Relaxed structures from a DFT study of ZrCl4 adsorbed on Si(100)-(2×1), with one H on each dimer atom

They can include metastable forms and reference structures, such as a clean host or a free molecule. Learned potentials proposed many of the starting structures, and made any amorphous part.

A slab (Cl4H24Si56Zr), relaxed in r2SCAN+rVV10 with the first 32 atoms held:
85
Lattice="10.8715 0 0 0 10.8715 0 0 0 31" pbc="T T F"
H 0.806 0.806 5.006
H 6.239 0.804 5
H 1.912 1.912 5.006
H 7.35 1.914 5
H 3.524 3.524 5.006
H 8.957 3.522 5
H 4.63 4.63 5.006
H 10.068 4.632 5
H 0.804 6.239 5
H 6.242 6.242 5.006
H 7.348 7.348 5.006
H 1.914 7.35 5
H 3.522 8.957 5
H 8.959 8.959 5.006
H 4.632 10.068 5
H 10.066 10.066 5.006
Si 0 0 5.928
Si 5.436 0 5.928
Si 2.718 2.718 5.928
Si 8.154 2.718 5.928
Si 0 5.436 5.928
Si 5.436 5.436 5.928
Si 2.718 8.154 5.928
Si 8.154 8.154 5.928
Si 4.077 1.359 7.287
Si 9.513 1.359 7.287
Si 1.359 4.077 7.287
Si 6.795 4.077 7.287
Si 4.077 6.795 7.287
Si 9.513 6.795 7.287
Si 1.359 9.513 7.287
Si 6.795 9.513 7.287
Si 8.133 0.021 8.644
Si 5.458 2.696 8.644
Si 10.849 2.742 8.645
Si 8.177 5.413 8.643
Si 2.695 5.46 8.644
Si 0.026 8.128 8.643
Si 5.412 8.177 8.645
Si 2.74 10.849 8.643
Si 1.358 1.358 9.918
Si 4.075 4.079 9.919
Si 6.796 6.796 9.918
Si 9.517 9.509 9.916
Si 6.796 1.358 10.081
Si 9.514 4.081 10.084
Si 1.361 6.793 10.087
Si 4.073 9.512 10.084
Si 2.716 2.719 11.235
Si 5.436 5.438 11.235
Si 8.161 8.149 11.233
Si 0.005 10.865 11.233
Si 8.156 2.719 11.478
Si 10.869 5.441 11.49
Si 2.713 8.157 11.491
Si 5.435 10.87 11.478
Si 9.589 1.282 12.713
Si 4.001 1.43 12.72
Si 1.417 3.991 12.73
Si 6.724 4.153 12.72
Si 4.164 6.737 12.73
Si 9.439 6.873 12.739
Si 6.872 9.436 12.713
Si 1.281 9.587 12.74
Si 2.217 0.506 13.946
Si 0.506 2.19 13.946
Si 4.945 3.209 13.941
Si 3.246 4.909 13.883
Si 7.649 5.937 13.946
Si 5.965 7.648 13.946
Si 8.649 10.377 13.934
Si 10.347 8.678 13.951
H 2.598 0.16 15.345
H 0.121 2.524 15.345
H 5.298 2.856 15.347
H 2.88 5.274 15.301
H 7.995 5.556 15.344
H 5.631 8.032 15.345
H 8.267 10.759 15.325
H 10.69 8.335 15.36
Cl 0.06 5.329 16.178
Cl 2.824 8.099 16.167
Zr 1.955 6.206 17.238
Cl 3.529 4.642 17.975
Cl 1.093 7.076 19.214

A slab (Cl4H24Si56Zr), relaxed in r2SCAN+rVV10 with the first 32 atoms held:
85
Lattice="10.8715 0 0 0 10.8715 0 0 0 31" pbc="T T F"
H 0.806 0.806 5.006
H 6.239 0.804 5
H 1.912 1.912 5.006
H 7.35 1.914 5
H 3.524 3.524 5.006
H 8.957 3.522 5
H 4.63 4.63 5.006
H 10.068 4.632 5
H 0.804 6.239 5
H 6.242 6.242 5.006
H 7.348 7.348 5.006
H 1.914 7.35 5
H 3.522 8.957 5
H 8.959 8.959 5.006
H 4.632 10.068 5
H 10.066 10.066 5.006
Si 0 0 5.928
Si 5.436 0 5.928
Si 2.718 2.718 5.928
Si 8.154 2.718 5.928
Si 0 5.436 5.928
Si 5.436 5.436 5.928
Si 2.718 8.154 5.928
Si 8.154 8.154 5.928
Si 4.077 1.359 7.287
Si 9.513 1.359 7.287
Si 1.359 4.077 7.287
Si 6.795 4.077 7.287
Si 4.077 6.795 7.287
Si 9.513 6.795 7.287
Si 1.359 9.513 7.287
Si 6.795 9.513 7.287
Si 8.132 0.024 8.644
Si 5.459 2.696 8.645
Si 10.848 2.74 8.643
Si 8.176 5.413 8.643
Si 2.696 5.46 8.645
Si 0.026 8.13 8.644
Si 5.41 8.176 8.643
Si 2.74 10.848 8.643
Si 1.356 1.356 9.917
Si 4.078 4.081 9.921
Si 6.793 6.794 9.916
Si 9.517 9.514 9.916
Si 6.795 1.36 10.083
Si 9.514 4.078 10.082
Si 1.364 6.798 10.088
Si 4.072 9.508 10.084
Si 2.716 2.717 11.227
Si 5.439 5.436 11.243
Si 8.155 8.154 11.223
Si 0.005 10.866 11.24
Si 8.157 2.719 11.482
Si -0.001 5.442 11.482
Si 2.715 8.157 11.501
Si 5.433 10.866 11.475
Si 9.59 1.285 12.72
Si 3.994 1.425 12.711
Si 1.423 3.995 12.721
Si 6.729 4.152 12.731
Si 4.169 6.734 12.742
Si 9.433 6.875 12.717
Si 6.871 9.436 12.71
Si 1.278 9.588 12.752
Si 4.948 3.19 13.935
Si 3.256 4.896 13.89
Si 10.339 8.666 13.948
Si 8.648 10.373 13.934
Si 2.211 0.516 13.954
Si 0.502 2.21 13.95
Si 7.661 5.941 13.95
Si 5.97 7.652 13.954
H 0.114 2.591 15.339
H 5.296 2.798 15.33
H 2.85 5.245 15.302
H 8.061 5.568 15.338
H 5.62 8.062 15.343
H 8.261 10.75 15.326
H 2.603 0.17 15.35
H 10.661 8.284 15.351
Cl 2.609 8.042 16.148
Cl 5.274 5.335 17.093
Zr 3.108 6.152 17.442
Cl 1.414 4.546 17.602
Cl 3.216 7.02 19.595

A slab (Cl4H24Si56Zr), relaxed in r2SCAN+rVV10 with the first 32 atoms held:
85
Lattice="10.8715 0 0 0 10.8715 0 0 0 31" pbc="T T F"
H 0.806 0.806 5.006
H 6.239 0.804 5
H 1.912 1.912 5.006
H 7.35 1.914 5
H 3.524 3.524 5.006
H 8.957 3.522 5
H 4.63 4.63 5.006
H 10.068 4.632 5
H 0.804 6.239 5
H 6.242 6.242 5.006
H 7.348 7.348 5.006
H 1.914 7.35 5
H 3.522 8.957 5
H 8.959 8.959 5.006
H 4.632 10.068 5
H 10.066 10.066 5.006
Si 0 0 5.928
Si 5.436 0 5.928
Si 2.718 2.718 5.928
Si 8.154 2.718 5.928
Si 0 5.436 5.928
Si 5.436 5.436 5.928
Si 2.718 8.154 5.928
Si 8.154 8.154 5.928
Si 4.077 1.359 7.287
Si 9.513 1.359 7.287
Si 1.359 4.077 7.287
Si 6.795 4.077 7.287
Si 4.077 6.795 7.287
Si 9.513 6.795 7.287
Si 1.359 9.513 7.287
Si 6.795 9.513 7.287
Si 8.131 0.022 8.645
Si 5.458 2.695 8.644
Si 10.85 2.742 8.643
Si 8.18 5.414 8.643
Si 2.692 5.459 8.644
Si 0.023 8.129 8.645
Si 5.414 8.177 8.643
Si 2.742 10.849 8.643
Si 1.363 1.363 9.917
Si 4.073 4.076 9.916
Si 6.797 6.796 9.916
Si 9.512 9.509 9.92
Si 6.796 1.359 10.083
Si 9.519 4.082 10.085
Si 1.354 6.791 10.088
Si 4.077 9.511 10.082
Si 0.003 0.001 11.226
Si 2.714 2.724 11.241
Si 5.436 5.436 11.223
Si 8.151 8.153 11.242
Si 5.434 0 11.481
Si 8.158 2.723 11.476
Si 0.004 5.432 11.502
Si 2.72 8.147 11.48
Si 9.596 1.291 12.711
Si 4.001 1.433 12.72
Si 6.719 4.154 12.711
Si 4.157 6.715 12.717
Si 9.421 6.855 12.742
Si 6.862 9.438 12.73
Si 1.296 9.594 12.718
Si 1.441 4.001 12.753
Si 2.218 0.506 13.948
Si 4.943 3.216 13.934
Si 3.251 4.924 13.949
Si 10.336 8.692 13.887
Si 8.643 10.397 13.936
Si 0.509 2.199 13.953
Si 7.619 5.94 13.954
Si 5.929 7.651 13.95
H 2.605 0.125 15.337
H 5.329 2.839 15.326
H 7.963 5.535 15.346
H 5.534 8.025 15.339
H 10.748 8.344 15.298
H 8.294 10.786 15.331
H 0.118 2.539 15.351
H 2.931 5.306 15.352
Cl 0.08 5.505 16.069
Cl 8.4 8.269 17.149
Zr 10.551 7.381 17.416
Cl 1.444 8.912 17.547
Cl 10.483 6.47 19.552

A slab (Cl4H24Si56Zr), relaxed in r2SCAN+rVV10 with the first 32 atoms held:
85
Lattice="10.8715 0 0 0 10.8715 0 0 0 31" pbc="T T F"
H 0.806 0.806 5.006
H 6.239 0.804 5
H 1.912 1.912 5.006
H 7.35 1.914 5
H 3.524 3.524 5.006
H 8.957 3.522 5
H 4.63 4.63 5.006
H 10.068 4.632 5
H 0.804 6.239 5
H 6.242 6.242 5.006
H 7.348 7.348 5.006
H 1.914 7.35 5
H 3.522 8.957 5
H 8.959 8.959 5.006
H 4.632 10.068 5
H 10.066 10.066 5.006
Si 0 0 5.928
Si 5.436 0 5.928
Si 2.718 2.718 5.928
Si 8.154 2.718 5.928
Si 0 5.436 5.928
Si 5.436 5.436 5.928
Si 2.718 8.154 5.928
Si 8.154 8.154 5.928
Si 4.077 1.359 7.287
Si 9.513 1.359 7.287
Si 1.359 4.077 7.287
Si 6.795 4.077 7.287
Si 4.077 6.795 7.287
Si 9.513 6.795 7.287
Si 1.359 9.513 7.287
Si 6.795 9.513 7.287
Si 8.131 0.024 8.643
Si 5.459 2.695 8.644
Si 10.849 2.741 8.646
Si 8.179 5.411 8.642
Si 2.694 5.459 8.643
Si 0.024 8.13 8.644
Si 5.411 8.179 8.643
Si 2.739 10.851 8.645
Si 1.358 1.36 9.925
Si 4.076 4.077 9.917
Si 6.796 6.793 9.91
Si 9.513 9.513 9.916
Si 6.797 1.361 10.084
Si 9.514 4.075 10.087
Si 1.357 6.792 10.084
Si 4.074 9.516 10.083
Si 2.72 2.72 11.24
Si 5.44 5.435 11.226
Si 8.153 8.151 11.225
Si -0.001 10.868 11.239
Si 5.436 0.004 11.481
Si 8.152 2.721 11.49
Si 10.868 5.437 11.49
Si 2.715 8.153 11.481
Si 9.576 1.272 12.734
Si 4.01 1.441 12.73
Si 1.443 4.013 12.737
Si 6.715 4.158 12.727
Si 4.156 6.72 12.709
Si 9.431 6.874 12.724
Si 6.87 9.434 12.71
Si 1.277 9.579 12.731
Si 2.236 0.483 13.944
Si 0.534 2.18 13.906
Si 7.639 5.951 13.943
Si 5.937 7.653 13.934
Si 4.932 3.233 13.957
Si 3.235 4.946 13.95
Si 10.356 8.655 13.955
Si 8.645 10.354 13.95
H 2.611 0.112 15.338
H 0.138 2.568 15.312
H 5.326 2.855 15.345
H 2.859 5.375 15.326
H 8.008 5.585 15.34
H 5.554 8.036 15.325
H 10.733 8.255 15.341
H 8.219 10.733 15.326
Cl 10.718 0.094 17.067
Cl 2.539 2.927 17.082
Cl 9.54 3.865 17.295
Zr 0.362 2.295 17.672
Cl 0.461 2.194 19.989
